Relaxed structures from a DFT study of MoF6 adsorbed on chlorinated monoclinic HfO2(-111), with 2.3 terminal Cl and 6.9 bridging Cl per nm²

They can include metastable forms and reference structures, such as a clean host or a free molecule. Learned potentials proposed many of the starting structures, and made any amorphous part.

A slab (Cl24F6Hf36MoO60), relaxed in r2SCAN+rVV10 with the first 42 atoms held:
127
Lattice="11.8704 0 0 -4.9449 11.0328 0 0 0 32" pbc="T T F"
Cl 4.511 2.11 5
Cl -1.092 5.788 5.001
Cl 5.171 9.465 5
Cl -0.351 2.509 5.469
Cl 5.913 6.187 5.468
Cl 0.31 9.863 5.469
Cl 7.944 3.608 5.684
Cl 2.34 7.286 5.684
Cl -3.265 10.963 5.684
Cl 7.888 0.628 5.99
Cl 2.283 4.305 5.99
Cl -3.322 7.982 5.99
O 10.39 0.469 7.192
Hf 9.594 2.335 7.177
O 4.785 4.146 7.191
Hf 3.989 6.012 7.177
O -0.821 7.824 7.192
Hf -1.616 9.69 7.177
Hf 3.752 2.41 7.281
Hf -1.853 6.087 7.281
Hf 4.412 9.765 7.281
O 4.139 0.48 7.472
O -1.466 4.158 7.473
O 4.799 7.835 7.473
Hf 6.124 0.074 7.667
Hf 0.519 3.752 7.667
Hf 6.784 7.429 7.666
O 1.78 2.051 7.759
O 8.045 5.729 7.76
O 2.44 9.406 7.759
Hf 0.452 0.42 7.875
Hf 6.717 4.098 7.874
Hf 1.112 7.775 7.874
O 5.896 2.092 8.122
O 0.29 5.77 8.122
O 6.556 9.447 8.122
O -0.585 2.196 8.509
O 5.681 5.873 8.509
O 0.076 9.551 8.509
O 8.383 2.891 8.671
O 2.777 6.569 8.671
O -2.828 10.246 8.671
O 3.759 2.922 9.389
O -1.845 6.598 9.388
O 4.42 10.276 9.389
O 6.625 0.19 9.748
O 1.018 3.868 9.747
O 7.284 7.545 9.748
O 0.229 0.29 9.985
O 6.495 3.966 9.986
O 0.889 7.644 9.986
Hf 5.438 2.033 10.284
Hf -0.166 5.71 10.284
Hf 6.098 9.387 10.283
O 4.193 0.409 10.449
O -1.414 4.087 10.451
O 4.852 7.764 10.451
Hf -0.273 2.315 10.623
Hf 5.992 5.993 10.623
Hf 0.388 9.67 10.623
Hf 8.527 3.476 10.668
Hf 2.922 7.154 10.667
Hf -2.682 10.834 10.665
O 9.672 1.69 10.83
O 4.067 5.369 10.828
O -1.538 9.047 10.828
Hf 8.429 0.06 10.982
Hf 2.824 3.74 10.982
Hf -2.78 7.416 10.979
O 1.754 1.821 11.295
O 8.019 5.497 11.296
O 2.415 9.175 11.296
O 7.238 1.907 11.518
O 1.633 5.586 11.515
O -3.97 9.265 11.512
O 4.497 2.843 11.884
O -1.109 6.519 11.883
O 5.156 10.195 11.885
O -0.125 2.905 12.643
O 6.14 6.581 12.645
O 0.539 10.262 12.642
O -2.362 10.945 12.747
O 8.844 3.584 12.752
O 3.239 7.264 12.751
O 7.977 0 13.148
O 2.368 3.679 13.146
O -3.233 7.357 13.141
Hf 1.547 1.679 13.412
Hf 7.811 5.356 13.412
Hf 2.206 9.031 13.414
O 0.208 0.061 13.502
O 6.473 3.736 13.511
O 0.865 7.413 13.504
Hf 7.731 2.022 13.572
Hf 2.124 5.7 13.572
Hf -3.474 9.38 13.562
O 9.715 1.621 13.815
O 4.11 5.299 13.807
O -1.491 8.979 13.805
Hf 4.499 3.37 13.993
Hf -1.108 7.047 13.99
Hf 5.161 10.722 13.99
O 3.464 1.63 14.116
Hf -1.355 3.443 14.138
O -2.144 5.306 14.113
Hf 4.908 7.12 14.141
O 4.12 8.984 14.124
Hf -0.693 10.8 14.137
Cl 6.652 8.817 15.237
Cl 5.987 1.466 15.268
Cl 0.373 5.145 15.266
Cl 0.314 2.167 15.607
Cl 6.577 5.846 15.61
Cl 0.971 9.521 15.608
Cl 8.591 3.258 15.814
Cl 2.966 6.928 15.799
Cl -2.621 10.614 15.806
Cl 3.786 3.667 16.29
Cl -1.837 7.345 16.284
Cl 4.466 11.015 16.298
F 5.202 8.019 17.794
F 7.068 9.796 18.156
F 7.504 7.303 18.668
Mo 6.261 8.532 19.206
F 4.997 9.754 19.699
F 5.459 7.271 20.259
F 7.325 9.019 20.608

A slab (Cl24F6Hf36MoO60), relaxed in r2SCAN+rVV10 with the first 42 atoms held:
127
Lattice="11.8704 0 0 -4.9449 11.0328 0 0 0 32" pbc="T T F"
Cl 4.511 2.11 5
Cl -1.092 5.788 5.001
Cl 5.171 9.465 5
Cl -0.351 2.509 5.469
Cl 5.913 6.187 5.468
Cl 0.31 9.863 5.469
Cl 7.944 3.608 5.684
Cl 2.34 7.286 5.684
Cl -3.265 10.963 5.684
Cl 7.888 0.628 5.99
Cl 2.283 4.305 5.99
Cl -3.322 7.982 5.99
O 10.39 0.469 7.192
Hf 9.594 2.335 7.177
O 4.785 4.146 7.191
Hf 3.989 6.012 7.177
O -0.821 7.824 7.192
Hf -1.616 9.69 7.177
Hf 3.752 2.41 7.281
Hf -1.853 6.087 7.281
Hf 4.412 9.765 7.281
O 4.139 0.48 7.472
O -1.466 4.158 7.473
O 4.799 7.835 7.473
Hf 6.124 0.074 7.667
Hf 0.519 3.752 7.667
Hf 6.784 7.429 7.666
O 1.78 2.051 7.759
O 8.045 5.729 7.76
O 2.44 9.406 7.759
Hf 0.452 0.42 7.875
Hf 6.717 4.098 7.874
Hf 1.112 7.775 7.874
O 5.896 2.092 8.122
O 0.29 5.77 8.122
O 6.556 9.447 8.122
O -0.585 2.196 8.509
O 5.681 5.873 8.509
O 0.076 9.551 8.509
O 8.383 2.891 8.671
O 2.777 6.569 8.671
O -2.828 10.246 8.671
O 3.76 2.921 9.389
O -1.846 6.599 9.389
O 4.42 10.275 9.387
O 6.624 0.19 9.748
O 1.02 3.868 9.748
O 7.283 7.545 9.747
O 0.229 0.289 9.986
O 6.495 3.967 9.985
O 0.89 7.644 9.986
Hf 5.438 2.032 10.283
Hf -0.167 5.711 10.284
Hf 6.099 9.386 10.283
O -1.413 4.087 10.45
O 4.192 0.409 10.451
O 4.851 7.764 10.451
Hf -0.273 2.315 10.623
Hf 5.992 5.993 10.623
Hf 0.387 9.671 10.623
Hf 8.528 3.479 10.665
Hf 2.922 7.154 10.668
Hf -2.683 10.832 10.667
O 9.672 1.692 10.828
O 4.066 5.368 10.83
O -1.538 9.047 10.828
Hf 8.43 0.061 10.979
Hf 2.823 3.738 10.982
Hf -2.781 7.417 10.982
O 1.755 1.819 11.296
O 8.019 5.499 11.295
O 2.414 9.174 11.296
O 7.24 1.91 11.512
O 1.632 5.585 11.518
O -3.972 9.264 11.515
O 4.496 2.84 11.885
O -1.109 6.521 11.884
O 5.157 10.197 11.883
O -0.121 2.906 12.643
O 6.14 6.582 12.643
O 0.535 10.258 12.644
O 8.849 3.59 12.747
O 3.238 7.261 12.752
O -2.366 10.942 12.751
O 7.977 0.001 13.141
O 2.372 3.677 13.148
O -3.237 7.356 13.146
Hf 1.546 1.676 13.414
Hf 7.812 5.356 13.413
Hf 2.205 9.033 13.412
O 0.204 0.058 13.504
O 6.474 3.739 13.502
O 0.868 7.413 13.511
Hf 7.737 2.025 13.562
Hf 2.126 5.699 13.572
Hf -3.481 9.378 13.572
O 9.719 1.623 13.805
O 4.11 5.298 13.815
O -1.496 8.977 13.807
Hf 4.501 3.367 13.99
Hf -1.106 7.047 13.993
Hf 5.157 10.725 13.99
O 3.46 1.628 14.124
Hf -1.353 3.445 14.137
O -2.141 5.308 14.117
Hf 4.91 7.12 14.138
O 4.121 8.983 14.114
Hf -0.697 10.797 14.14
Cl 5.992 1.462 15.237
Cl 0.381 5.144 15.268
Cl 6.638 8.822 15.266
Cl 0.311 2.166 15.608
Cl 6.58 5.845 15.607
Cl 0.972 9.524 15.61
Cl 8.589 3.259 15.806
Cl 2.985 6.936 15.814
Cl -2.639 10.606 15.799
Cl 3.805 3.659 16.298
Cl -1.82 7.345 16.29
Cl 4.428 11.023 16.284
F 4.543 0.662 17.795
F 6.408 2.441 18.157
F 1.902 10.981 18.667
Mo 5.603 1.176 19.206
F 4.338 2.397 19.701
F -0.142 10.947 20.26
F 6.667 1.664 20.608

A slab (Cl24F6Hf36MoO60), relaxed in r2SCAN+rVV10 with the first 42 atoms held:
127
Lattice="11.8704 0 0 -4.9449 11.0328 0 0 0 32" pbc="T T F"
Cl 4.511 2.11 5
Cl -1.092 5.788 5.001
Cl 5.171 9.465 5
Cl -0.351 2.509 5.469
Cl 5.913 6.187 5.468
Cl 0.31 9.863 5.469
Cl 7.944 3.608 5.684
Cl 2.34 7.286 5.684
Cl -3.265 10.963 5.684
Cl 7.888 0.628 5.99
Cl 2.283 4.305 5.99
Cl -3.322 7.982 5.99
O 10.39 0.469 7.192
Hf 9.594 2.335 7.177
O 4.785 4.146 7.191
Hf 3.989 6.012 7.177
O -0.821 7.824 7.192
Hf -1.616 9.69 7.177
Hf 3.752 2.41 7.281
Hf -1.853 6.087 7.281
Hf 4.412 9.765 7.281
O 4.139 0.48 7.472
O -1.466 4.158 7.473
O 4.799 7.835 7.473
Hf 6.124 0.074 7.667
Hf 0.519 3.752 7.667
Hf 6.784 7.429 7.666
O 1.78 2.051 7.759
O 8.045 5.729 7.76
O 2.44 9.406 7.759
Hf 0.452 0.42 7.875
Hf 6.717 4.098 7.874
Hf 1.112 7.775 7.874
O 5.896 2.092 8.122
O 0.29 5.77 8.122
O 6.556 9.447 8.122
O -0.585 2.196 8.509
O 5.681 5.873 8.509
O 0.076 9.551 8.509
O 8.383 2.891 8.671
O 2.777 6.569 8.671
O -2.828 10.246 8.671
O 3.761 2.922 9.386
O -1.847 6.602 9.388
O 4.422 10.274 9.389
O 6.625 0.19 9.746
O 1.02 3.867 9.746
O 7.283 7.547 9.751
O 0.229 0.289 9.986
O 6.493 3.965 9.987
O 0.889 7.646 9.986
Hf 5.446 2.026 10.276
Hf -0.171 5.713 10.282
Hf 6.101 9.386 10.286
O 4.192 0.409 10.443
O -1.413 4.086 10.448
O 4.851 7.762 10.449
Hf -0.274 2.314 10.624
Hf 5.992 5.992 10.626
Hf 0.385 9.673 10.628
Hf 8.528 3.478 10.668
Hf 2.922 7.155 10.666
Hf -2.683 10.835 10.668
O 9.674 1.689 10.829
O 4.066 5.363 10.832
O -1.538 9.05 10.832
Hf 8.432 0.058 10.982
Hf 2.818 3.735 10.973
Hf -2.781 7.419 10.984
O 1.753 1.821 11.295
O 8.02 5.499 11.295
O 2.41 9.177 11.297
O 7.241 1.905 11.512
O 1.632 5.585 11.51
O -3.966 9.271 11.517
O 4.488 2.817 11.88
O -1.108 6.523 11.882
O 5.154 10.186 11.887
O -0.121 2.907 12.643
O 6.137 6.58 12.644
O 0.53 10.274 12.649
O 8.853 3.585 12.748
O 3.238 7.267 12.75
O -2.354 10.964 12.761
O 2.372 3.675 13.148
O -3.236 7.359 13.147
O 3.036 11.031 13.146
Hf 1.543 1.681 13.421
Hf 7.815 5.357 13.414
Hf 2.2 9.039 13.413
O 0.206 0.056 13.508
O 6.478 3.733 13.475
O 0.867 7.417 13.507
Hf 7.742 2.02 13.567
Hf 2.12 5.704 13.557
Hf -3.475 9.382 13.578
O 9.725 1.617 13.804
O 4.1 5.29 13.802
O -1.488 8.983 13.8
Hf 4.513 3.362 13.945
Hf -1.106 7.051 13.995
Hf 5.156 10.716 13.998
Hf -1.353 3.442 14.139
O -2.138 5.307 14.111
Hf 4.903 7.112 14.143
O 4.105 8.976 14.142
O 3.432 1.653 14.212
Hf -0.703 10.811 14.156
Cl 5.987 1.464 15.241
Cl 0.386 5.134 15.258
Cl 6.637 8.808 15.257
Cl 0.316 2.162 15.61
Cl 6.572 5.83 15.598
Cl 0.973 9.519 15.61
Cl 8.58 3.259 15.797
Cl 2.987 6.867 15.82
Cl -2.645 10.564 15.805
F 4.18 3.723 15.882
Cl -1.811 7.333 16.287
Cl 4.454 11.029 16.289
F 3.672 1.777 17.367
F 2.36 3.763 17.56
F 5.826 3.225 17.704
F 4.479 5.16 17.946
Mo 4.052 3.387 18.208
F 4.655 2.203 19.489
Cl 3.128 4.217 20.142
